Relaxed point defects in ZnMg3Se4 (Pmn21)

Each is one defect in a periodic cell, named by the atoms that it adds and removes. Nearby atoms may have rearranged, and its site needn't be the most stable one. Unless it was free, the lattice is the bulk crystal's, which may come from another functional.

One Se vacancy (Mg18Se23Zn6, charge -2), relaxed in r2SCAN+rVV10:
47
Lattice="0 7.189 -6.7378 8.3046 0 -6.7378 -8.3046 -7.189 -6.7378" pbc="T T T"
Mg 0.017 -0.657 -17.258
Mg 1.473 2.377 -16.833
Se -0.007 -1.033 -14.475
Se -4.151 -1.231 -14.374
Se 2.023 2.359 -14.214
Mg -2.009 -2.392 -13.537
Mg 1.986 -2.407 -13.548
Mg 4.13 1.133 -13.463
Zn -0.041 1.21 -13.459
Mg 6.265 4.747 -13.494
Mg -4.269 1.176 -13.412
Zn 0.069 -6.439 -12.869
Se -0.051 1.254 -10.971
Se 2.223 4.854 -10.953
Se -3.941 -5.975 -10.854
Se -6.244 -2.351 -10.923
Se -2.166 -2.328 -10.941
Se 2.114 -2.333 -10.942
Se 4.223 1.178 -10.882
Se 6.259 4.864 -10.91
Se -4.433 1.189 -10.83
Zn -4.211 -1.173 -10.176
Mg -1.567 -4.806 -10.066
Mg -0.027 -1.183 -10.136
Zn 4.134 -1.174 -10.122
Mg -2.234 2.366 -10.147
Mg 2.092 2.413 -10.13
Zn 4.245 6.058 -10.111
Mg -6.119 -4.789 -10.033
Mg 6.335 2.432 -9.993
Se 0.003 5.826 -7.762
Se -4.193 -1.241 -7.677
Se 4.184 -1.221 -7.65
Se -2.041 2.297 -7.563
Se 2.083 2.291 -7.55
Se -6.394 -4.878 -7.484
Se -2.108 -4.854 -7.457
Se -0.013 -1.151 -7.543
Se 6.433 2.306 -7.438
Mg -2.126 -2.417 -6.777
Mg 2.098 -2.396 -6.771
Zn 0.015 1.196 -6.751
Mg 2.056 4.754 -6.765
Mg 4.269 1.184 -6.699
Se 0.076 1.238 -4.291
Se -2.175 -2.373 -4.219
Mg 0.016 -1.212 -3.515

One Se vacancy (Mg18Se23Zn6, charge -1, atomic moments summing to 0.4 μB), relaxed in r2SCAN+rVV10:
47
Lattice="0 7.189 -6.7378 8.3046 0 -6.7378 -8.3046 -7.189 -6.7378" pbc="T T T"
Mg 0.013 -0.811 -17.218
Mg 1.64 2.343 -16.95
Se -0.003 -1.031 -14.498
Se -4.151 -1.236 -14.381
Se 2.014 2.359 -14.317
Mg -2.009 -2.38 -13.556
Mg 2.003 -2.382 -13.565
Mg 4.125 1.147 -13.49
Mg -4.205 1.177 -13.469
Zn -0.019 1.22 -13.489
Mg 6.243 4.753 -13.486
Zn 0.039 -6.211 -12.815
Se 2.101 -2.354 -10.966
Se -2.127 -2.346 -10.961
Se -0.041 1.252 -11.015
Se -3.995 -5.99 -10.865
Se -6.207 -2.366 -10.911
Se -4.349 1.148 -10.883
Se 4.2 1.151 -10.898
Se 2.165 4.845 -10.925
Se 6.21 4.847 -10.902
Mg -1.687 -4.821 -10.172
Zn -4.175 -1.202 -10.151
Mg -0.012 -1.158 -10.134
Zn 4.128 -1.201 -10.119
Mg -2.196 2.366 -10.131
Mg 2.087 2.396 -10.125
Zn 4.193 6.041 -10.111
Mg -6.163 -4.805 -10.013
Mg 6.306 2.402 -9.994
Se -4.163 -1.245 -7.669
Se -2.055 -4.839 -7.552
Se 4.159 -1.231 -7.648
Se -0.01 -1.142 -7.554
Se -2.026 2.311 -7.553
Se 0.001 5.995 -7.562
Se 2.05 2.31 -7.548
Se -6.388 -4.877 -7.438
Se 6.414 2.301 -7.41
Mg -2.091 -2.415 -6.753
Mg 2.07 -2.408 -6.76
Mg 2.067 4.755 -6.752
Zn 0.009 1.178 -6.727
Mg 4.218 1.173 -6.711
Se 0.056 1.226 -4.263
Se -2.147 -2.372 -4.181
Mg 0.005 -1.182 -3.371

One Se vacancy (Mg18Se23Zn6, charge -3, atomic moments summing to 0.3 μB), loosely relaxed in r2SCAN+rVV10:
47
Lattice="0 7.189 -6.7378 8.3046 0 -6.7378 -8.3046 -7.189 -6.7378" pbc="T T T"
Mg -0.112 -0.63 -17.086
Se -4.146 -1.254 -14.382
Se -0.017 -1.118 -14.336
Se 1.986 2.336 -14.309
Mg -2.036 -2.449 -13.455
Mg 2.02 -2.437 -13.488
Zn -0.04 1.181 -13.462
Mg 4.103 1.174 -13.488
Mg 6.294 4.766 -13.5
Mg -4.258 1.168 -13.446
Zn 0.238 -6.179 -12.651
Se -0.05 1.179 -10.962
Se 2.212 4.827 -10.971
Se -3.948 -6.005 -10.88
Se -2.265 -2.379 -10.884
Se -6.328 -2.301 -10.923
Se 2.217 -2.308 -10.911
Se -4.444 1.21 -10.865
Se 4.226 1.214 -10.902
Se 6.241 4.807 -10.919
Mg 1.396 -4.8 -10.302
Mg -0.038 -1.33 -10.193
Zn -4.275 -1.149 -10.172
Mg -2.228 2.35 -10.188
Mg -1.526 -4.913 -10.083
Mg -6.097 -4.748 -10.129
Zn 4.202 -1.135 -10.12
Mg 2.069 2.387 -10.134
Zn 4.253 6.032 -10.123
Mg 6.344 2.412 -9.98
Se -4.2 -1.208 -7.66
Se 0 5.965 -7.679
Se -6.297 -4.83 -7.607
Se 4.185 -1.23 -7.64
Se -0.012 -1.149 -7.582
Se -2.039 2.316 -7.59
Se 2.073 2.32 -7.549
Se -2.093 -4.852 -7.441
Se 6.426 2.288 -7.435
Mg -2.124 -2.406 -6.792
Mg 2.079 -2.433 -6.809
Zn 0.007 1.186 -6.765
Mg 2.026 4.8 -6.756
Mg 4.264 1.177 -6.712
Se 0.077 1.221 -4.306
Se -2.116 -2.365 -4.217
Mg 0.051 -1.208 -3.442

One Mg vacancy (Mg17Se24Zn6, charge -2), relaxed in r2SCAN+rVV10:
47
Lattice="0 7.189 -6.7378 8.3046 0 -6.7378 -8.3046 -7.189 -6.7378" pbc="T T T"
Se 0.113 1.299 -17.709
Mg 0.053 -1.051 -16.863
Se -4.146 -1.219 -14.374
Se 0.011 -1.127 -14.272
Se 1.988 2.349 -14.337
Mg -2.049 -2.38 -13.452
Zn 0.059 1.238 -13.451
Mg 4.055 1.177 -13.53
Mg 6.229 4.801 -13.489
Mg 2.074 -2.401 -13.384
Mg -4.175 1.176 -13.362
Zn -0.005 -5.978 -13.349
Se -0.031 1.218 -10.971
Se -4.134 -6.056 -10.92
Se 2.149 -2.454 -10.869
Se -6.155 -2.361 -10.92
Se -2.124 -2.378 -10.89
Se 4.178 1.138 -10.927
Se -4.274 1.17 -10.854
Se 2.144 4.844 -10.926
Se 6.209 4.854 -10.907
Mg 0.083 -1.218 -10.155
Zn 4.067 -1.229 -10.162
Mg 2.079 2.385 -10.169
Mg -6.198 -4.778 -10.093
Mg -1.986 -4.843 -10.116
Zn -4.115 -1.096 -10.133
Mg -2.186 2.337 -10.142
Mg 6.235 2.409 -10.115
Zn 4.168 5.998 -10.099
Se 4.148 -1.22 -7.654
Se -6.293 -4.834 -7.554
Se -4.155 -1.248 -7.642
Se 2.019 2.371 -7.573
Se -0.005 6.079 -7.559
Se -2.04 -4.858 -7.525
Se 0 -1.123 -7.546
Se -2.04 2.359 -7.538
Se 6.283 2.367 -7.548
Mg 2.065 -2.476 -6.792
Zn -0.016 1.201 -6.763
Mg 4.149 1.163 -6.756
Mg -2.076 -2.412 -6.75
Mg 2.063 4.809 -6.739
Se 0.018 1.238 -4.287
Se -2.127 -2.368 -4.171
Mg -0.006 -1.167 -3.395

One Mg vacancy (Mg17Se24Zn6, charge -1, atomic moments summing to 0.6 μB), relaxed in r2SCAN+rVV10:
47
Lattice="0 7.189 -6.7378 8.3046 0 -6.7378 -8.3046 -7.189 -6.7378" pbc="T T T"
Se 0.148 1.313 -17.701
Mg 0.033 -1.068 -16.851
Se -4.142 -1.237 -14.38
Se 1.969 2.373 -14.367
Se 0.024 -1.121 -14.258
Mg -2.045 -2.386 -13.465
Zn 0.049 1.24 -13.462
Mg 4.061 1.189 -13.542
Mg 6.232 4.804 -13.477
Zn 0.021 -5.989 -13.371
Mg 2.081 -2.426 -13.415
Mg -4.175 1.161 -13.444
Se -0.047 1.203 -10.988
Se -4.105 -6.058 -10.91
Se -6.184 -2.368 -10.926
Se 2.172 -2.443 -10.865
Se -2.143 -2.349 -10.896
Se -4.255 1.141 -10.906
Se 4.154 1.136 -10.94
Se 2.142 4.834 -10.92
Se 6.206 4.846 -10.897
Mg -6.194 -4.795 -10.116
Mg -1.988 -4.811 -10.096
Zn -4.185 -1.154 -10.112
Mg 0.056 -1.222 -10.119
Zn 4.11 -1.215 -10.137
Mg -2.176 2.382 -10.121
Mg 2.062 2.383 -10.146
Mg 6.229 2.398 -10.104
Zn 4.167 5.989 -10.103
Se 4.151 -1.222 -7.651
Se -6.289 -4.839 -7.57
Se -4.162 -1.237 -7.642
Se 2.018 2.36 -7.562
Se -2.035 -4.843 -7.519
Se -0.001 -1.115 -7.539
Se -2.046 2.362 -7.54
Se 6.299 2.354 -7.526
Se -0.001 6.077 -7.546
Mg 2.063 -2.447 -6.774
Zn -0.02 1.21 -6.751
Mg -2.072 -2.394 -6.745
Mg 4.152 1.161 -6.747
Mg 2.064 4.798 -6.749
Se 0.013 1.239 -4.284
Se -2.119 -2.354 -4.172
Mg 0.009 -1.157 -3.382

One Zn vacancy (Mg18Se24Zn5, charge -2), relaxed in r2SCAN+rVV10:
47
Lattice="0 7.189 -6.7378 8.3046 0 -6.7378 -8.3046 -7.189 -6.7378" pbc="T T T"
Se -0.004 1.229 -17.785
Mg 0.002 -1.084 -16.872
Mg 2.01 2.34 -16.876
Se -4.157 -1.213 -14.37
Se -0.006 -1.138 -14.268
Se 2.024 2.374 -14.276
Mg -2.098 -2.472 -13.517
Mg 2.068 -2.474 -13.519
Mg -4.227 1.213 -13.522
Zn 0.002 1.179 -13.49
Mg 4.144 1.172 -13.48
Mg 6.315 4.83 -13.502
Se 0.011 1.233 -11.007
Se -4.161 -6.067 -10.916
Se -6.181 -2.37 -10.925
Se -2.144 -2.372 -10.909
Se 2.143 -2.368 -10.914
Se -4.148 1.126 -10.915
Se 4.164 1.117 -10.915
Se 2.129 4.832 -10.916
Se 6.176 4.818 -10.916
Mg -2.022 -4.854 -10.126
Zn -4.17 -1.212 -10.119
Mg -0.005 -1.182 -10.149
Zn 4.153 -1.214 -10.09
Mg -2.089 2.395 -10.118
Mg 2.102 2.4 -10.097
Zn 4.173 5.994 -10.089
Mg -6.205 -4.788 -10.017
Mg 6.227 2.407 -10.007
Se -4.163 -1.209 -7.643
Se 4.157 -1.233 -7.636
Se -0.009 -1.121 -7.564
Se -6.309 -4.839 -7.526
Se -2.014 -4.833 -7.525
Se 2.017 2.339 -7.538
Se 6.293 2.343 -7.521
Se -2.035 2.355 -7.549
Se 0 6.091 -7.529
Mg -2.084 -2.395 -6.758
Mg 4.213 1.211 -6.766
Mg 2 4.822 -6.783
Mg 2.069 -2.377 -6.74
Zn -0.01 1.211 -6.711
Se 0 1.234 -4.273
Se -2.117 -2.354 -4.188
Mg 0.008 -1.149 -3.276

One Zn vacancy (Mg18Se24Zn5, charge -1, atomic moments summing to 0.6 μB), relaxed in r2SCAN+rVV10:
47
Lattice="0 7.189 -6.7378 8.3046 0 -6.7378 -8.3046 -7.189 -6.7378" pbc="T T T"
Mg -0.003 -1.093 -16.913
Mg 2.031 2.366 -16.89
Se -4.125 -1.247 -14.372
Se 0.008 -1.131 -14.313
Se 2.021 2.362 -14.296
Mg -2.043 -2.452 -13.482
Mg 2.06 -2.47 -13.502
Mg -4.165 1.184 -13.51
Zn 0.011 1.178 -13.481
Mg 4.143 1.167 -13.479
Mg 6.27 4.843 -13.484
Se -0.015 -5.924 -11.093
Se 0.008 1.232 -11.012
Se -4.164 -6.071 -10.892
Se -6.178 -2.373 -10.901
Se -2.138 -2.361 -10.903
Se 2.134 -2.356 -10.917
Se -4.151 1.12 -10.915
Se 4.166 1.119 -10.905
Se 2.135 4.827 -10.917
Se 6.176 4.804 -10.899
Mg -2.045 -4.825 -10.124
Zn -4.161 -1.203 -10.104
Mg -0.002 -1.168 -10.128
Zn 4.149 -1.212 -10.093
Mg -2.09 2.389 -10.114
Mg 2.096 2.396 -10.103
Zn 4.167 5.984 -10.092
Mg -6.22 -4.811 -10.021
Mg 6.245 2.37 -10.032
Se -4.165 -1.229 -7.636
Se 4.136 -1.226 -7.635
Se -0.007 -1.106 -7.551
Se -0.011 6.11 -7.564
Se -6.292 -4.883 -7.5
Se -1.996 -4.832 -7.538
Se 6.267 2.31 -7.494
Se -2.037 2.379 -7.544
Se 2.002 2.396 -7.537
Mg -2.075 -2.393 -6.753
Mg 2.056 -2.394 -6.745
Zn -0.015 1.226 -6.731
Mg 4.141 1.185 -6.73
Mg 2.033 4.861 -6.746
Se 0.009 1.23 -4.284
Se -2.13 -2.362 -4.183
Mg 0.004 -1.16 -3.346

One interstitial Se atom (Mg18Se25Zn6, charge -2), relaxed in r2SCAN+rVV10:
49
Lattice="0 7.189 -6.7378 8.3046 0 -6.7378 -8.3046 -7.189 -6.7378" pbc="T T T"
Se -0.002 0.694 -17.661
Mg -0.063 -1.551 -16.718
Se -4.056 -1.304 -14.369
Se 1.995 2.404 -14.386
Se -0.033 -1.066 -14.258
Mg -4.128 1.124 -13.517
Mg 4.107 1.218 -13.516
Zn -0.018 1.265 -13.537
Mg 6.396 4.77 -13.49
Zn 0.042 -5.941 -13.311
Mg -1.97 -2.436 -13.173
Mg 1.907 -2.441 -13.153
Se -0.033 -3.479 -11.737
Se -0.008 1.174 -11.059
Se -6.256 -2.514 -10.956
Se 4.234 1.172 -10.95
Se 6.137 4.66 -10.957
Se 2.234 4.784 -11.026
Se -4.016 -6.105 -10.912
Se -4.311 1.248 -10.939
Se -2.595 -2.116 -10.648
Se 2.545 -2.14 -10.64
Mg -1.864 -4.693 -10.287
Mg 1.826 -4.663 -10.294
Mg -0.02 -1.338 -10.288
Mg 2.098 2.343 -10.18
Mg -2.121 2.364 -10.207
Mg -6.101 -4.895 -10.111
Mg 6.306 2.297 -10.106
Zn 4.223 5.942 -10.095
Zn 4.529 -1.098 -10.029
Zn -4.545 -1.018 -9.96
Se 0.003 -1.136 -7.656
Se -6.234 -4.855 -7.572
Se -2.031 -4.799 -7.642
Se 4.337 -1.197 -7.57
Se -2.008 2.341 -7.619
Se 2.058 2.336 -7.601
Se 6.315 2.343 -7.579
Se 0.086 6.073 -7.645
Se -4.376 -1.192 -7.509
Mg 2.136 -2.35 -6.91
Mg -2.152 -2.337 -6.912
Zn 0.017 1.165 -6.828
Mg 2.103 4.792 -6.775
Mg 4.216 1.186 -6.735
Se 0.089 1.184 -4.351
Se -1.946 -2.382 -4.299
Mg 0.141 -1.212 -3.461

One interstitial Se atom (Mg18Se25Zn6, charge -1, atomic moments summing to 0.7 μB), relaxed in r2SCAN+rVV10:
49
Lattice="0 7.189 -6.7378 8.3046 0 -6.7378 -8.3046 -7.189 -6.7378" pbc="T T T"
Se 0.008 0.785 -17.777
Mg 1.94 2.549 -16.968
Mg -0.05 -1.475 -16.675
Se -4.052 -1.312 -14.376
Se 1.988 2.378 -14.366
Se -0.019 -1.122 -14.184
Zn 0.036 -6.096 -13.516
Mg -4.116 1.107 -13.523
Zn -0.01 1.238 -13.484
Mg 4.109 1.193 -13.507
Mg 6.347 4.755 -13.495
Mg -1.999 -2.506 -13.231
Mg 1.968 -2.511 -13.224
Se -0.012 -3.661 -11.683
Se -0.005 1.196 -11.022
Se 2.222 4.802 -11.008
Se -4.044 -6.082 -10.923
Se -6.228 -2.409 -10.933
Se 4.222 1.213 -10.946
Se -4.261 1.268 -10.946
Se 6.164 4.746 -10.947
Se -2.52 -2.125 -10.708
Se 2.464 -2.101 -10.711
Mg -1.962 -4.694 -10.219
Mg -0.024 -1.29 -10.212
Mg -2.099 2.402 -10.173
Mg -6.117 -4.835 -10.143
Mg 2.094 2.373 -10.145
Mg 6.299 2.356 -10.134
Zn 4.202 5.968 -10.097
Zn -4.453 -0.981 -9.973
Zn 4.461 -1.045 -10.042
Se 0.072 5.984 -7.683
Se -6.236 -4.898 -7.599
Se -2.01 -4.819 -7.614
Se 4.291 -1.223 -7.597
Se 0.001 -1.142 -7.614
Se -2.02 2.329 -7.598
Se 2.057 2.335 -7.573
Se 6.319 2.3 -7.598
Se -4.334 -1.215 -7.538
Mg -2.135 -2.354 -6.865
Mg 2.118 -2.373 -6.864
Zn 0.01 1.175 -6.812
Mg 2.118 4.783 -6.764
Mg 4.201 1.157 -6.747
Se -2.008 -2.351 -4.273
Se 0.079 1.224 -4.344
Mg 0.114 -1.186 -3.503

One interstitial Mg atom (Mg19Se24Zn6, charge +1, atomic moments summing to 0.4 μB), loosely relaxed in r2SCAN+rVV10:
49
Lattice="0 7.189 -6.7378 8.3046 0 -6.7378 -8.3046 -7.189 -6.7378" pbc="T T T"
Se 0.017 1.25 -17.735
Mg -0.042 -1.14 -16.845
Mg 2.093 2.411 -16.823
Se -4.188 -1.243 -14.395
Se -0.016 -1.156 -14.265
Se -1.99 2.296 -14.273
Se 2.017 2.343 -14.251
Mg -2.113 -2.431 -13.535
Mg -4.158 1.142 -13.471
Mg 4.137 1.139 -13.458
Zn 0.017 1.154 -13.456
Mg 6.203 4.821 -13.491
Zn 0.022 -5.997 -13.446
Mg 2.064 -2.39 -13.448
Se -2.412 -2.46 -10.988
Se 0.138 1.1 -10.958
Se 2.158 5.065 -10.97
Se -4.184 -6 -10.868
Se -6.26 -2.347 -10.943
Se 2.09 -2.308 -10.855
Se 4.067 1.12 -10.861
Se -4.131 1.155 -10.896
Se 6.146 4.862 -10.935
Mg -0.275 -1.391 -10.388
Zn 4.525 -1.474 -10.299
Mg 2.087 2.699 -10.302
Mg -2.078 -4.832 -10.092
Mg -6.257 -4.745 -10.068
Zn -4.295 -1.157 -10.086
Mg -1.988 2.31 -10.118
Mg 6.157 2.434 -10.112
Zn 4.204 6.071 -10.094
Mg 2.203 -0.09 -9.217
Se 0.086 -1.064 -7.761
Se 4.086 -1.17 -7.675
Se 2.034 2.271 -7.689
Se -4.133 -1.248 -7.626
Se 6.307 2.325 -7.562
Se -0.027 6.067 -7.555
Se -6.278 -4.824 -7.507
Se -2.055 2.376 -7.548
Mg -1.986 -2.432 -6.888
Mg 2.038 4.778 -6.769
Mg 2.036 -2.424 -6.732
Zn -0.045 1.234 -6.745
Mg 4.203 1.201 -6.657
Se -1.726 -2.526 -4.36
Se -0.044 1.318 -4.312
Mg 0.047 -1.03 -3.362

Se in place of one Mg atom (Mg17Se25Zn6, charge +2), relaxed in r2SCAN+rVV10:
48
Lattice="0 7.189 -6.7378 8.3046 0 -6.7378 -8.3046 -7.189 -6.7378" pbc="T T T"
Se -0.012 1.231 -17.768
Mg -0.008 -1.247 -16.826
Se 2.099 2.392 -16.84
Se -4.166 -1.243 -14.38
Se -0.007 -1.137 -14.275
Se 2.006 2.353 -14.282
Zn 0.017 -5.997 -13.602
Mg -4.176 1.152 -13.592
Mg -2.094 -2.405 -13.505
Mg 2.059 -2.406 -13.53
Zn -0.104 1.134 -13.466
Mg 4.252 1.134 -13.481
Mg 6.246 4.8 -13.45
Se 0.022 1.217 -11.036
Se -4.12 -6.083 -10.901
Se -6.188 -2.371 -10.914
Se -2.161 -2.325 -10.933
Se 2.147 -2.293 -10.889
Se -4.125 1.089 -10.919
Se 4.122 1.115 -10.936
Se 2.139 4.806 -10.921
Se 6.161 4.824 -10.896
Mg -6.212 -4.82 -10.142
Mg -2.149 -4.725 -10.07
Mg -0.085 -1.133 -10.069
Mg 2.089 2.398 -10.064
Mg 6.215 2.382 -10.104
Mg -2.008 2.45 -10.074
Zn 4.147 5.973 -10.093
Zn -4.201 -1.316 -10.046
Zn 4.27 -1.153 -10.037
Se -6.282 -4.818 -7.558
Se -4.157 -1.237 -7.622
Se 4.171 -1.229 -7.626
Se -2.022 -4.809 -7.52
Se -0.018 -1.102 -7.539
Se 2.024 2.35 -7.52
Se 6.289 2.348 -7.526
Se -1.991 2.37 -7.538
Se 0.004 6.056 -7.527
Mg -2.058 -2.372 -6.714
Mg 2.063 -2.28 -6.726
Zn 0.016 1.213 -6.696
Mg 4.152 1.166 -6.729
Mg 2.065 4.782 -6.743
Se -0.006 1.227 -4.256
Se -2.11 -2.349 -4.163
Mg 0.031 -1.154 -3.365

Se in place of one Mg atom (Mg17Se25Zn6, charge -2), loosely relaxed in r2SCAN+rVV10:
48
Lattice="0 7.189 -6.7378 8.3046 0 -6.7378 -8.3046 -7.189 -6.7378" pbc="T T T"
Se 0.102 1.119 -17.813
Mg 2.082 2.484 -16.884
Mg -0.151 -1.178 -16.841
Se -4.034 -1.206 -14.371
Se 0.037 -0.99 -14.34
Se 2.059 2.444 -14.3
Zn 0.066 -5.986 -13.524
Mg -4.084 1.205 -13.504
Mg 4.169 1.255 -13.464
Mg 6.286 4.821 -13.523
Mg 2.02 -2.321 -13.396
Zn 0.044 1.328 -13.357
Mg -1.866 -2.341 -13.292
Se -3.181 -2.703 -11.076
Se 0.051 1.17 -10.978
Se 6.117 4.775 -10.96
Se -4.034 -6.129 -10.864
Se -0.711 -2.46 -10.901
Se -6.384 -2.346 -10.909
Se 2.211 -2.314 -10.891
Se -4.131 1.202 -10.917
Se 4.208 1.156 -10.892
Se 2.157 4.793 -10.909
Mg -6.08 -4.77 -10.116
Mg -1.86 -4.721 -10.137
Zn 4.184 -1.182 -10.088
Mg 2.058 2.346 -10.095
Mg -1.959 2.367 -10.128
Mg 6.281 2.388 -10.084
Zn 4.137 5.963 -10.077
Zn -4.46 -1.002 -9.973
Se -1.972 -4.748 -7.555
Se -4.181 -1.153 -7.573
Se 4.207 -1.161 -7.617
Se 0.036 -1.044 -7.553
Se 0.063 6.072 -7.616
Se -6.222 -4.768 -7.547
Se -1.96 2.382 -7.533
Se 2.091 2.407 -7.499
Se 6.369 2.419 -7.529
Mg -1.992 -2.287 -6.774
Mg 2.047 -2.293 -6.76
Zn 0.063 1.169 -6.688
Mg 4.232 1.23 -6.691
Mg 2.155 4.852 -6.735
Se -2.111 -2.358 -4.179
Se 0.089 1.27 -4.218
Mg 0.033 -1.165 -3.466

Se in place of one Mg atom (Mg17Se25Zn6, charge -4), loosely relaxed in r2SCAN+rVV10:
48
Lattice="0 7.189 -6.7378 8.3046 0 -6.7378 -8.3046 -7.189 -6.7378" pbc="T T T"
Se 0.019 1.243 -17.888
Mg 2.113 2.525 -16.989
Mg 0.012 -1.113 -16.861
Se -4.204 -1.073 -14.37
Se 2.257 2.257 -14.444
Se -0.097 -1.025 -14.31
Zn 0.031 -6.047 -13.652
Mg -2.139 -2.365 -13.64
Mg 4.369 0.964 -13.637
Mg -4.073 1.347 -13.557
Zn 0.087 1.385 -13.63
Mg 6.335 4.987 -13.458
Mg 1.842 -2.344 -13.253
Mg 2.444 4.495 -13.225
Se -2.851 -2.769 -11.347
Se 0.134 1.654 -11.313
Se -6.337 -2.322 -10.991
Se 4.282 0.961 -11.015
Se -4.188 1.185 -11.035
Se -4.213 -6.146 -10.918
Se 6.211 4.876 -10.883
Se 1.885 -2.219 -10.743
Se 2.436 4.545 -10.648
Mg -2.09 -4.823 -10.264
Mg -6.228 -4.678 -10.157
Zn 4.115 -1.422 -10.181
Mg 6.239 2.374 -10.222
Mg 2.211 2.085 -10.083
Mg -1.958 2.032 -9.96
Zn 4.199 5.994 -10.037
Zn -3.516 -0.955 -9.932
Se -1.405 -0.405 -8.95
Se 0.063 6.058 -7.795
Se -1.956 -4.692 -7.739
Se 6.266 2.334 -7.656
Se -6.303 -4.735 -7.557
Se -4.412 -1.418 -7.595
Se 4.198 -1.219 -7.641
Se 1.997 2.277 -7.526
Se -1.97 2.566 -7.354
Mg -1.967 -2.141 -7.008
Zn -0.06 1.026 -6.761
Mg 2.054 4.776 -6.764
Mg 4.141 1.164 -6.73
Se 0.391 -1.361 -6.435
Se -2.251 -2.591 -4.203
Se 0.037 1.237 -4.181
Mg 0.054 -1.396 -3.844

Se in place of one Mg atom (Mg17Se25Zn6, charge +1, atomic moments summing to 0.6 μB), relaxed in r2SCAN+rVV10:
48
Lattice="0 7.189 -6.7378 8.3046 0 -6.7378 -8.3046 -7.189 -6.7378" pbc="T T T"
Se 0.028 1.261 -17.756
Mg -0.008 -1.143 -16.878
Se 2.533 2.632 -16.652
Se -4.172 -1.259 -14.38
Se -0.032 -1.154 -14.307
Se 1.977 2.331 -14.177
Mg 2.041 -2.415 -13.554
Mg -4.2 1.149 -13.598
Zn -0.007 -6.003 -13.471
Mg -2.097 -2.42 -13.492
Zn -0.131 1.111 -13.472
Mg 4.213 1.145 -13.451
Mg 6.236 4.793 -13.466
Se -4.054 1.023 -10.975
Se 0.032 1.212 -11.03
Se -4.141 -6.079 -10.903
Se -6.205 -2.381 -10.913
Se -2.163 -2.36 -10.924
Se 2.124 -2.207 -10.949
Se 4.166 1.155 -10.905
Se 2.123 4.821 -10.895
Se 6.166 4.838 -10.906
Mg -6.231 -4.824 -10.138
Mg -2.08 -4.793 -10.116
Zn -4.2 -1.318 -10.068
Mg -0.092 -1.146 -10.077
Zn 4.208 -1.139 -10.075
Mg -2.03 2.408 -10.11
Mg 2.095 2.396 -10.076
Mg 6.245 2.412 -10.087
Zn 4.148 5.979 -10.094
Se -6.313 -4.834 -7.568
Se -4.167 -1.228 -7.633
Se 4.149 -1.246 -7.642
Se -2.02 2.36 -7.559
Se -2.046 -4.824 -7.544
Se -0.02 -1.129 -7.535
Se 2.011 2.34 -7.526
Se 6.277 2.336 -7.524
Se -0.009 6.061 -7.536
Mg -2.081 -2.392 -6.725
Mg 2.06 -2.328 -6.702
Mg 4.142 1.148 -6.732
Zn -0.014 1.199 -6.728
Mg 2.048 4.779 -6.743
Se -0.016 1.217 -4.281
Se -2.143 -2.361 -4.166
Mg -0.004 -1.159 -3.365

Se in place of one Mg atom (Mg17Se25Zn6, charge -1, atomic moments summing to 0.6 μB), relaxed in r2SCAN+rVV10:
48
Lattice="0 7.189 -6.7378 8.3046 0 -6.7378 -8.3046 -7.189 -6.7378" pbc="T T T"
Mg -0.072 -1.083 -16.977
Mg 2.094 2.449 -16.81
Se 0.043 -0.995 -14.452
Se -4.074 -1.18 -14.387
Se 2.037 2.432 -14.248
Zn 0.015 -5.933 -13.524
Mg 2.002 -2.318 -13.454
Mg -4.145 1.211 -13.475
Mg 4.161 1.222 -13.458
Mg 6.27 4.815 -13.522
Mg -1.904 -2.3 -13.448
Zn 0.009 1.26 -13.438
Se 0.001 -5.865 -11.056
Se -2.761 -2.579 -11.052
Se 2.421 -2.396 -10.961
Se -0.002 1.013 -11.025
Se 6.149 4.835 -10.959
Se -4.176 -6.111 -10.893
Se -6.277 -2.326 -10.933
Se -0.274 -2.11 -10.942
Se -4.167 1.145 -10.896
Se 4.201 1.13 -10.884
Se 2.144 4.737 -10.875
Mg -6.203 -4.756 -10.108
Mg -2.005 2.282 -10.092
Mg 2.032 2.256 -10.093
Mg 6.247 2.432 -10.105
Zn 4.129 5.952 -10.093
Mg -2.108 -4.83 -10.049
Zn 4.297 -1.169 -10.026
Zn -4.353 -1.087 -9.972
Se -4.166 -1.182 -7.572
Se 4.184 -1.167 -7.588
Se 0.046 6.106 -7.55
Se -6.266 -4.764 -7.548
Se -2.015 -4.749 -7.501
Se 0.016 -1.066 -7.539
Se -1.985 2.371 -7.519
Se 2.027 2.391 -7.517
Se 6.316 2.44 -7.549
Mg 2.139 4.839 -6.767
Mg -1.998 -2.287 -6.7
Mg 2.025 -2.298 -6.719
Zn 0.024 1.145 -6.675
Mg 4.182 1.242 -6.725
Se 0.022 1.247 -4.214
Se -2.054 -2.429 -4.116
Mg 0.054 -1.171 -3.397

Se in place of one Mg atom (Mg17Se25Zn6, charge -3, atomic moments summing to 0.6 μB), relaxed in r2SCAN+rVV10:
48
Lattice="0 7.189 -6.7378 8.3046 0 -6.7378 -8.3046 -7.189 -6.7378" pbc="T T T"
Se 0.041 1.205 -17.822
Mg 2.08 2.486 -16.933
Mg -0.435 -1.006 -16.73
Se -4.011 -1.203 -14.36
Se -0.031 -0.971 -14.25
Se 2.071 2.443 -14.334
Zn 0.112 -6.005 -13.545
Mg -4.078 1.215 -13.528
Mg 4.182 1.237 -13.508
Mg 6.345 4.84 -13.53
Mg 2.032 -2.299 -13.44
Zn 0.031 1.358 -13.359
Mg -1.9 -2.371 -13.113
Se -3.727 -3.045 -11.33
Se 0.078 1.208 -10.977
Se 6.063 4.72 -10.98
Se 2.28 -2.303 -10.923
Se -4.13 1.132 -10.931
Se 4.25 1.151 -10.923
Se 2.138 4.737 -10.938
Se -4.005 -6.284 -10.829
Se -0.79 -2.356 -10.809
Se -6.732 -2.216 -10.757
Mg -5.889 -4.601 -10.207
Mg -1.929 -4.561 -10.212
Zn 4.247 -1.199 -10.122
Zn -4.553 -1.149 -10.098
Mg 2.099 2.327 -10.061
Mg -1.965 2.354 -10.14
Mg 6.355 2.358 -10.099
Zn 4.091 5.851 -10.047
Se -4.15 -1.166 -7.667
Se -6.19 -4.747 -7.594
Se -1.976 -4.724 -7.585
Se 4.265 -1.138 -7.639
Se 0.18 6.031 -7.569
Se 0.089 -1.019 -7.543
Se -1.939 2.387 -7.54
Se 2.138 2.422 -7.466
Se 6.414 2.415 -7.547
Mg -1.959 -2.269 -6.805
Mg 2.105 -2.29 -6.787
Zn 0.109 1.188 -6.656
Mg 4.286 1.252 -6.632
Mg 2.316 4.812 -6.473
Se -2.03 -2.354 -4.192
Se 0.204 1.285 -4.193
Mg 0.099 -1.149 -3.415
